Crystal record: MgZnGeSe3S (P1)

This crystal was derived from CdZnGeS4 (I-4; itself a constructed crystal) by replacing Cd by Mg, then replacing 75% of the S by Se in an ordered pattern.

How was it computed?
We optimised the atoms and lattice with plane-wave PBEsol in our DFT code. We then ran G0W0@HSE06 (VASP) on the result. For comparison we relaxed it with r2SCAN (our DFT code).

Computing times, on virtual CPUs of a shared AMD EPYC server
Method | k-points | One run
PBEsol (our DFT code) | 7×7×7 | 3.4 min on 1 CPU
r2SCAN (our DFT code) | 7×7×7 | 1.9 min on 1 CPU
HSE06 (our DFT code) | 4×4×4 | 76 s on 2 CPUs
DD-PBE0 (VASP) | 4×4×4 | not given
G0W0@HSE06 (VASP) | 3×3×3 | not given
evGW0@PBEsol (VASP) | 3×3×3 | not given
One run is the wall time to compute the 7-atom cell from scratch, at fixed geometry with those k-points, plus any analysis of its bands, orbitals and charges, which differs between methods. One run of DD-PBE0 (VASP) leaves out the run for its permittivity.

The G0W0@HSE06 gap is rough, as its basis and k-mesh aren't fully converged. The formation energy's elemental references include the S8 molecule.

What does the calculation predict?
Property | PBEsol | G0W0@HSE06 | r2SCAN
Band gap (eV) | 1.57 | 3.25 | 2.11
Formation energy (eV/atom) | −0.660 | n/a | −0.807
Volume per atom (Å³) | 23.55 | n/a | 24.29
Mean static permittivity | 10.1 | n/a | n/a
Bulk modulus (GPa) | 38 | n/a | 40
Harmonic-mean electron mass (m_e) | 0.188 | n/a | 0.250

In PBEsol the gap is direct; the valence edge is mainly Se p; the conduction edge is mainly Se p, Mg s and Ge s. The self-consistent evGW0@PBEsol in the program VASP gives a band gap of 2.92 eV.

What is known of its stability?
At 0 K, PBEsol finds no imaginary vibration at the zone centre.

Where are the atoms?
The crystal is triclinic (P1). Its primitive cell in fractional coordinates:
a, b, c = 6.641, 6.591, 6.603 Å; α, β, γ = 129.82°, 130.67°, 72.62°
S 0.4067 0.8703 0.0149
Se 0.1091 0.1489 0.5335
Se 0.8528 0.3946 0.9648
Se 0.6183 0.5777 0.4725
Zn 0.2561 0.7533 0.5133
Ge 0.4968 0.5061 0.001
Mg 0.0102 0.9991 0.0001